Relaxed structures from a DFT study of an O vacancy near the interface of amorphous Al2O3 on β-Ga2O3(-201)

They can include metastable forms and reference structures, such as a clean host or a free molecule. Learned potentials proposed many of the starting structures, and made any amorphous part.

A reaction's end (Al48Ga60HO161, charge +1), relaxed in HSE06:
270
Lattice="10.5862 0 0 0.3246 10.5813 0 0 0 25.3893" pbc="T T T"
Al 0.464 9.939 0.018
Ga 6.007 8.647 0.102
Ga 3.68 6.666 0.228
Ga 9.831 2.295 0.329
H 3.599 2.75 0.323
Ga 7.859 0.129 0.426
Ga 1.646 4.295 0.433
O 3.376 4.845 0.842
O 5.449 6.953 0.804
O 3.707 2.002 0.939
O 7.605 9.076 1.039
O 0.939 2.719 1.069
O 0.369 5.546 1.072
O 4.788 10.049 1.092
O 9.598 0.478 1.172
O 6.141 3.984 1.171
O 8.365 6.139 1.181
O 6.611 1.387 1.298
O 2.625 7.714 1.294
O 10.493 8.511 1.321
O 1.849 10.457 1.313
O 8.825 3.406 1.462
Ga 6.493 5.922 2.039
Ga 1.981 1.644 2.228
Ga 4.358 3.911 2.238
Ga 8.701 8.044 2.208
Ga 3.208 9.319 2.156
Ga 1.041 7.219 2.257
Ga 5.161 0.734 2.471
Ga 7.264 2.92 2.454
Ga 9.378 4.963 2.505
Ga 10.839 10.124 2.623
O 2.755 3.248 3.117
O 3.347 0.495 3.224
O 4.958 5.413 3.181
O 7.135 7.384 3.169
O 5.446 2.534 3.308
O 9.896 6.736 3.267
O 7.641 4.659 3.361
O 2.088 6.05 3.413
O 4.304 8.253 3.405
O 1.504 8.869 3.408
O 0.602 1.105 3.481
O 9.271 9.467 3.456
O 8.306 1.779 3.596
O 10.535 3.946 3.578
O 6.5 10.231 3.556
Ga 3.76 6.588 3.987
Ga 1.662 4.389 4.083
Ga 6.004 8.525 4.06
Ga 7.83 0.113 4.196
Ga 9.983 2.296 4.158
Ga 3.196 0.557 5.128
Ga 5.378 2.66 5.206
Ga 7.551 4.79 5.222
Ga 9.753 6.904 5.153
Ga 1.382 8.983 5.262
O 4.904 0.963 5.683
O 7.077 3.091 5.729
O 9.265 5.219 5.711
O 0.861 7.296 5.719
O 3.083 9.463 5.708
O 2.064 1.74 5.947
O 4.226 3.864 5.932
O 1.504 4.511 5.934
O 3.667 6.643 5.871
O 5.863 8.717 5.919
O 7.693 0.275 6.018
O 9.868 2.406 5.999
O 6.41 5.984 5.961
O 8.607 8.076 5.961
O 10.79 10.186 5.988
Ga 0.505 1.157 6.99
Ga 8.103 2.046 7.029
Ga 2.679 3.274 6.978
Ga 10.283 4.162 6.995
Ga 4.851 5.406 6.957
Ga 1.895 6.259 6.969
Ga 7.053 7.507 6.989
Ga 4.095 8.384 6.953
Ga 9.233 9.607 7.014
Ga 6.253 10.503 6.989
O 2.514 7.821 7.933
O 9.315 0.797 8.013
O 6.531 1.474 7.989
O 0.917 2.921 7.99
O 8.719 3.599 7.999
O 3.105 5.049 7.986
O 0.34 5.686 7.986
O 5.27 7.145 7.986
O 7.454 9.248 8.004
O 4.704 9.924 7.965
O 1.546 0.081 8.206
O 3.726 2.206 8.194
O 5.894 4.332 8.207
O 8.091 6.434 8.219
O 10.276 8.533 8.22
Ga 3.235 0.531 8.77
Ga 5.397 2.667 8.8
Ga 7.572 4.778 8.816
Ga 9.779 6.864 8.807
Ga 1.379 8.987 8.784
Ga 9.202 0.911 9.877
Ga 0.795 3.045 9.861
Ga 2.988 5.153 9.867
Ga 5.177 7.254 9.859
Ga 7.353 9.364 9.874
O 0.317 1.356 10.399
O 2.5 3.467 10.392
O 4.681 5.583 10.428
O 6.87 7.681 10.421
O 9.048 9.805 10.412
O 3.126 0.64 10.624
O 8.042 2.111 10.637
O 10.22 4.237 10.632
O 4.01 8.439 10.623
O 1.262 9.093 10.636
O 6.19 10.572 10.617
O 5.297 2.772 10.657
O 7.476 4.891 10.676
O 1.833 6.339 10.664
O 9.675 6.989 10.665
Ga 1.355 0.282 11.636
Ga 4.643 9.985 11.628
Ga 6.483 1.528 11.652
Ga 3.533 2.413 11.67
Ga 8.67 3.656 11.661
Ga 5.7 4.529 11.719
Ga 0.262 5.763 11.688
Ga 7.892 6.63 11.721
Ga 2.459 7.873 11.665
Ga 10.087 8.736 11.675
O 1.981 1.816 12.63
O 10.702 10.293 12.621
O 4.73 1.171 12.716
O 6.927 3.295 12.739
O 4.122 3.963 12.657
O 6.321 6.07 12.701
O 8.523 8.179 12.659
O 2.875 9.612 12.668
O 7.52 0.446 12.839
O 9.714 2.579 12.835
O 9.119 5.413 12.774
O 0.683 7.536 12.785
O 5.682 8.912 12.834
O 1.299 4.677 12.853
O 3.463 6.844 12.951
Ga 9.216 0.903 13.353
Ga 0.82 3.002 13.395
Ga 7.364 9.353 13.416
Ga 2.964 5.151 13.461
Ga 5.16 7.273 13.465
Al 2.792 9.722 14.438
Al 4.668 1.198 14.521
Al 6.885 3.367 14.538
Al 9.141 5.479 14.599
Al 0.559 7.631 14.601
O 4.448 10.141 14.944
O 6.296 1.745 15.001
O 1.295 0.232 15.147
O 8.543 3.86 15.077
O 0.19 5.963 15.116
O 9.086 0.969 15.189
O 0.736 2.898 15.221
O 5.665 4.514 15.213
O 2.161 8.225 15.157
O 2.877 5.03 15.267
O 8.018 6.66 15.321
O 5.344 7.362 15.309
O 7.266 9.479 15.256
O 3.526 2.294 15.361
O 9.986 8.742 15.403
Al 6.436 6.055 15.916
Al 1.855 1.7 16.006
Al 7.309 0.657 16.111
Al 4.06 3.883 16.101
Al 9.642 2.714 16.21
Al 5.569 9.038 16.162
Al 10.502 10.342 16.171
Al 1.361 5.143 16.445
Al 8.461 8.278 16.426
Al 2.336 8.297 16.958
O 5.644 0.106 17.062
O 0.109 1.358 17.124
O 7.971 2.237 17.069
O 10.483 4.157 17.186
O 8.718 10.188 17.237
O 1.503 6.77 17.349
O 6.751 8.059 17.336
O 3.948 9.027 17.257
O 2.654 4.165 17.431
O 6.921 5.229 17.39
O 2.605 1.018 17.545
O 1.04 9.443 17.452
O 5.091 3.498 17.674
O 9.308 7.171 17.71
Al 4.088 0.116 17.9
Al 6.969 3.384 18.08
Al 1.08 0.409 18.276
Al 8.199 5.924 18.351
Al 3.805 4.092 18.725
Al 0.324 7.388 18.689
Al 7.783 0.514 18.808
Al 10.205 4.084 18.913
O 8.455 4.238 18.978
Al 6.623 8.243 19.104
O 6.615 1.89 19.168
O 10.696 5.717 19.568
O 2.098 7.877 19.636
O 4.359 0.408 19.66
O 4.156 5.526 19.686
O 7.473 6.779 19.717
O 4.918 8.294 19.717
O 7.535 9.607 19.705
O 1.155 0.162 19.949
O 9.124 0.657 19.896
O 0.44 2.854 19.87
O 10.304 8.558 19.921
O 3.473 2.908 20
Al 3.595 7.142 20.128
Al 5.191 2.028 20.255
Al 1.923 3.036 20.815
Al 1.229 9.091 20.824
Al 9.057 9.575 20.845
Al 4.403 9.67 20.776
Al 10.51 1.252 20.892
O 5.789 3.683 20.964
Al 5.017 5.266 21.342
Al 0.314 5.777 21.314
Al 7.981 6.461 21.384
O 1.658 4.617 21.688
O 2.907 9.382 21.749
O 4.076 6.816 21.821
O 9.222 5.198 21.853
O 8.643 7.997 21.911
O 10.603 10.214 21.916
O 5.381 1.443 21.985
O 1.557 1.804 21.961
O 0.896 7.265 22.024
O 6.401 6.201 22.069
O 5.527 9.281 22.077
O 9.475 2.179 22.254
O 8.154 10.502 22.316
Al 6.17 0.024 22.703
Al 5.609 3.099 22.71
O 4.297 4.359 22.801
Al 5.482 7.605 22.814
Al 8.861 3.699 22.91
Al 9.273 0.606 23.202
Al 2.647 4.724 23.172
O 7.141 3.637 23.493
Al 3.092 9.357 23.529
Al 8.628 8.276 23.65
Al 1.739 1.68 23.673
Al 0.959 7.332 23.747
O 6.923 7.921 23.98
O 3.071 0.476 24.058
O 2.107 3.364 24.187
O 2.17 6.076 24.249
O 4.267 8.123 24.195
O 9.844 7.02 24.252
O 1.524 8.915 24.269
O 0.235 1.007 24.359
O 9.714 4.121 24.431
O 9.412 9.708 24.405
O 6.232 10.438 24.458
O 8.222 1.658 24.712
Al 4.545 0.858 25.075
Al 6.637 2.758 25.095
Al 9.54 5.645 25.31
